Relaxed crystal structures

YIrO4 (P21/c), relaxed in r2SCAN+rVV10:
{"group": "P2_1/c", "cell": {"a": 7.484, "b": 5.325, "c": 7.312, "beta": 98.8}, "sites": [["Y", "4e", 0.1522, 0.2209, 0.3927], ["Ir", "4e", 0.338, 0.7282, 0.1995], ["O", "4e", 0.1116, 0.524, 0.1758], ["O", "4e", 0.186, 0.0103, 0.1201], ["O", "4e", 0.3336, 0.6219, 0.9444], ["O", "4e", 0.4391, 0.0987, 0.8063]]}

BeCrO4 (I-4), relaxed in r2SCAN+rVV10:
{"group": "I-4", "cell": {"a": 4.668, "c": 7.483}, "sites": [["Cr", "2a", 0, 0, 0], ["Be", "2c", 0, 0.5, 0.25], ["O", "8g", 0.1365, 0.2531, 0.1249]]}

LiMnO4 (Cmcm), relaxed in r2SCAN+rVV10:
{"group": "Cmcm", "cell": {"a": 5.446, "b": 8.192, "c": 6.169}, "sites": [["Li", "4a", 0, 0, 0], ["Mn", "4c", 0, 0.3608, 0.25], ["O", "8f", 0, 0.2503, 0.0399], ["O", "8g", 0.2415, 0.4743, 0.25]]}

ZnCrO4 (Cmcm), relaxed in r2SCAN+rVV10:
{"group": "Cmcm", "cell": {"a": 5.498, "b": 8.214, "c": 6.216}, "sites": [["Zn", "4a", 0, 0, 0], ["Cr", "4c", 0, 0.3608, 0.25], ["O", "8f", 0, 0.248, 0.0384], ["O", "8g", 0.2519, 0.4771, 0.25]]}

PbSiO4 (I41/amd), relaxed in r2SCAN+rVV10:
{"group": "I4_1/amd", "origin": 2, "cell": {"a": 6.697, "c": 6.159}, "sites": [["Pb", "4a", 0, 0.75, 0.125], ["Si", "4b", 0, 0.25, 0.375], ["O", "16h", 0, 0.0687, 0.1976]]}

BeCrO4 (P3121), relaxed in r2SCAN+rVV10:
{"group": "P3_121", "cell": {"a": 4.865, "c": 10.713}, "sites": [["Be", "3a", 0.4578, 0, "1/3"], ["Cr", "3b", 0.4562, 0, "5/6"], ["O", "6c", 0.1199, 0.7134, 0.78], ["O", "6c", 0.1277, 0.7169, 0.2801]]}

CuCrO4 (Cmcm), relaxed in r2SCAN+rVV10:
{"group": "Cmcm", "cell": {"a": 5.412, "b": 8.625, "c": 5.854}, "sites": [["Cu", "4a", 0, 0, 0], ["Cr", "4c", 0, 0.3672, 0.25], ["O", "8f", 0, 0.2605, 0.0286], ["O", "8g", 0.2617, 0.4806, 0.25]]}

CuCrO4 (P21/m), relaxed in r2SCAN+rVV10:
{"group": "P2_1/m", "cell": {"a": 4.741, "b": 6.283, "c": 4.984, "beta": 110.35}, "sites": [["Cu", "2a", 0, 0, 0], ["Cr", "2e", 0.3754, 0.25, 0.6662], ["O", "2e", 0.2859, 0.25, 0.3206], ["O", "2e", 0.7624, 0.25, 0.8316], ["O", "4f", 0.2365, 0.0383, 0.7611]]}

CuMoO4 (P21/m), relaxed in r2SCAN+rVV10:
{"group": "P2_1/m", "cell": {"a": 4.959, "b": 6.345, "c": 5.184, "beta": 109.99}, "sites": [["Cu", "2a", 0, 0, 0], ["Mo", "2e", 0.3789, 0.25, 0.6736], ["O", "2e", 0.2889, 0.25, 0.3169], ["O", "2e", 0.7744, 0.25, 0.8298], ["O", "4f", 0.2299, 0.0253, 0.769]]}

AuVO4 (P21/m), relaxed in r2SCAN+rVV10:
{"group": "P2_1/m", "cell": {"a": 4.733, "b": 6.776, "c": 5.517, "beta": 107.88}, "sites": [["Au", "2a", 0, 0, 0], ["V", "2e", 0.3782, 0.25, 0.6869], ["O", "2e", 0.3688, 0.25, 0.393], ["O", "2e", 0.7723, 0.25, 0.9032], ["O", "4f", 0.2066, 0.0405, 0.7452]]}

CuCrO4 (Pnma), relaxed in r2SCAN+rVV10:
{"group": "Pnma", "cell": {"a": 8.89, "b": 6.411, "c": 4.947}, "sites": [["Cu", "4a", 0, 0, 0], ["Cr", "4c", 0.1885, 0.25, 0.4581], ["O", "4c", 0.1379, 0.25, 0.7726], ["O", "4c", 0.3819, 0.25, 0.4199], ["O", "8d", 0.1209, 0.042, 0.3129]]}

CuCrO4 (P21/c), relaxed in r2SCAN+rVV10:
{"group": "P2_1/n", "cell": {"a": 5.037, "b": 8.922, "c": 6.349, "beta": 96.53}, "sites": [["Cu", "2a", 0, 0, 0], ["Cu", "2d", 0, 0, 0.5], ["Cr", "4e", 0.4841, 0.1863, 0.2744], ["O", "4e", 0.8007, 0.1308, 0.2934], ["O", "4e", 0.4389, 0.3767, 0.2459], ["O", "4e", 0.3225, 0.1059, 0.0671], ["O", "4e", 0.3557, 0.1365, 0.4816]]}
